Relaxed structures: P63/mmc Ti2AlN(0001) on Cmcm Ca3VN3(010)

6 cells of Ti2AlN(0001) on 1 of Ca3VN3(010), with [1-100] along [001]; the film is strained by −2.1% and −4.8% in the plane and +2.1% along its normal. The learned potential PET-MAD placed the film on the substrate, for up to three pairs of terminations. DFT then relaxed up to 6 Å on each side of the interface, with the rest of the substrate held and the rest of the film rigid, and the same atoms of each slab alone.

The interface (12 Al, 30 Ca, 42 N, 24 Ti and 10 V atoms), relaxed in r2SCAN+rVV10:
118
Lattice="5.0464 0 0 0 8.4955 0 0 0 50.4" pbc="T T F"
Ca 1.262 4.247 6.556
Ca 3.784 1.919 6.841
Ca 3.787 6.57 6.841
N 1.256 1.682 6.928
N 3.778 4.245 6.909
N 1.251 6.802 6.927
V 1.265 8.492 7.575
V 3.788 4.245 8.697
N 3.784 2.587 9.406
N 3.783 5.906 9.402
N 1.261 8.493 9.383
Ca 1.263 2.417 9.473
Ca 1.26 6.073 9.472
Ca 3.786 8.493 9.566
Ca 1.262 0 11.775
Ca 3.785 2.432 11.849
Ca 3.785 6.063 11.849
N 1.262 2.604 11.941
N 1.262 5.891 11.941
N 3.785 0 11.968
V 1.262 4.248 12.692
V 3.785 0 13.781
N 3.785 1.643 14.532
N 1.262 4.248 14.505
N 3.785 6.852 14.532
Ca 1.262 1.815 14.623
Ca 1.262 6.68 14.623
Ca 3.785 4.248 14.697
Ca 1.262 4.248 16.934
Ca 3.785 1.815 17.008
Ca 3.785 6.68 17.008
N 1.262 1.643 17.099
N 3.785 4.248 17.126
N 1.262 6.852 17.099
V 1.262 0 17.85
V 3.785 4.248 18.939
N 1.262 0 19.663
N 3.785 2.604 19.69
N 3.785 5.891 19.69
Ca 1.262 2.432 19.782
Ca 1.262 6.063 19.782
Ca 3.785 0 19.856
Ca 1.262 0 22.093
Ca 3.785 2.432 22.167
Ca 3.785 6.063 22.167
N 3.785 0 22.285
N 1.262 2.604 22.258
N 1.262 5.891 22.258
V 1.262 4.248 23.009
V 3.785 0 24.098
N 3.785 1.643 24.849
N 1.262 4.248 24.822
N 3.785 6.852 24.849
Ca 1.262 1.815 24.94
Ca 1.262 6.68 24.94
Ca 3.785 4.248 25.014
Ca 3.776 1.849 27.217
Ca 3.776 6.654 27.215
Ca 1.273 4.251 27.308
N 1.288 1.712 27.393
N 1.288 6.792 27.393
N 3.78 4.252 27.852
V 1.179 0.004 28.068
V 3.901 4.257 29.711
N 0.952 0.006 29.835
Ca 1.319 2.381 29.849
Ca 1.317 6.124 29.85
Ca 3.633 8.488 29.959
N 3.654 2.732 30.857
N 3.653 5.786 30.855
Ti 0.561 0.011 32.242
Ti 2.901 4.26 32.277
Ti 2.958 1.491 32.416
Ti 2.957 7.027 32.418
Ti 0.319 2.851 32.455
Ti 0.318 5.669 32.456
N 2.085 0.012 33.586
N 4.616 1.406 33.58
N 2.053 2.85 33.592
N 4.545 4.259 33.598
N 2.053 5.669 33.594
N 4.616 7.113 33.582
Ti 3.762 0.012 34.766
Ti 1.222 1.421 34.768
Ti 3.727 2.85 34.795
Ti 1.224 4.259 34.784
Ti 3.727 5.669 34.795
Ti 1.221 7.098 34.769
Al 0.355 0.013 37.049
Al 2.879 1.428 37.049
Al 0.355 2.844 37.049
Al 2.879 4.26 37.049
Al 0.355 5.676 37.049
Al 2.879 7.092 37.049
Ti 3.73 0.009 39.288
Ti 1.206 1.425 39.288
Ti 3.73 2.841 39.288
Ti 1.206 4.257 39.288
Ti 3.73 5.673 39.288
Ti 1.206 7.089 39.288
N 2.056 0.009 40.485
N 4.579 1.425 40.485
N 2.056 2.841 40.485
N 4.579 4.257 40.485
N 2.056 5.673 40.485
N 4.579 7.089 40.485
Ti 0.384 0.008 41.683
Ti 2.907 1.424 41.683
Ti 0.384 2.84 41.683
Ti 2.907 4.255 41.683
Ti 0.384 5.671 41.683
Ti 2.907 7.087 41.683
Al 3.768 0.004 43.938
Al 1.244 1.42 43.938
Al 3.768 2.836 43.938
Al 1.244 4.252 43.938
Al 3.768 5.668 43.938
Al 1.244 7.084 43.938

The strained slab of P63/mmc Ti2AlN(0001) alone (12 Al, 12 N and 24 Ti atoms), relaxed in r2SCAN+rVV10:
48
Lattice="5.0464 0 0 0 8.4955 0 0 0 25.6" pbc="T T F"
Ti 0.39 0.024 7.032
Ti 2.913 1.44 7.032
Ti 0.39 2.856 7.032
Ti 2.913 4.272 7.032
Ti 0.39 5.688 7.032
Ti 2.913 7.104 7.032
N 2.061 0.024 8.207
N 4.584 1.44 8.207
N 2.061 2.856 8.207
N 4.584 4.272 8.207
N 2.061 5.688 8.207
N 4.584 7.104 8.207
Ti 3.737 0.024 9.407
Ti 1.214 1.44 9.407
Ti 3.737 2.856 9.407
Ti 1.214 4.272 9.407
Ti 3.737 5.688 9.407
Ti 1.214 7.104 9.407
Al 0.355 0.026 11.678
Al 2.879 1.442 11.678
Al 0.355 2.858 11.678
Al 2.879 4.274 11.678
Al 0.355 5.69 11.678
Al 2.879 7.106 11.678
Ti 3.73 0.023 13.916
Ti 1.207 1.439 13.916
Ti 3.73 2.855 13.916
Ti 1.207 4.271 13.916
Ti 3.73 5.687 13.916
Ti 1.207 7.103 13.916
N 2.056 0.023 15.114
N 4.58 1.439 15.114
N 2.056 2.855 15.114
N 4.58 4.271 15.114
N 2.056 5.686 15.114
N 4.58 7.102 15.114
Ti 0.384 0.021 16.312
Ti 2.907 1.437 16.312
Ti 0.384 2.853 16.312
Ti 2.907 4.269 16.312
Ti 0.384 5.685 16.312
Ti 2.907 7.101 16.312
Al 3.768 0.018 18.567
Al 1.244 1.434 18.567
Al 3.768 2.85 18.567
Al 1.244 4.266 18.567
Al 3.768 5.681 18.567
Al 1.244 7.097 18.567
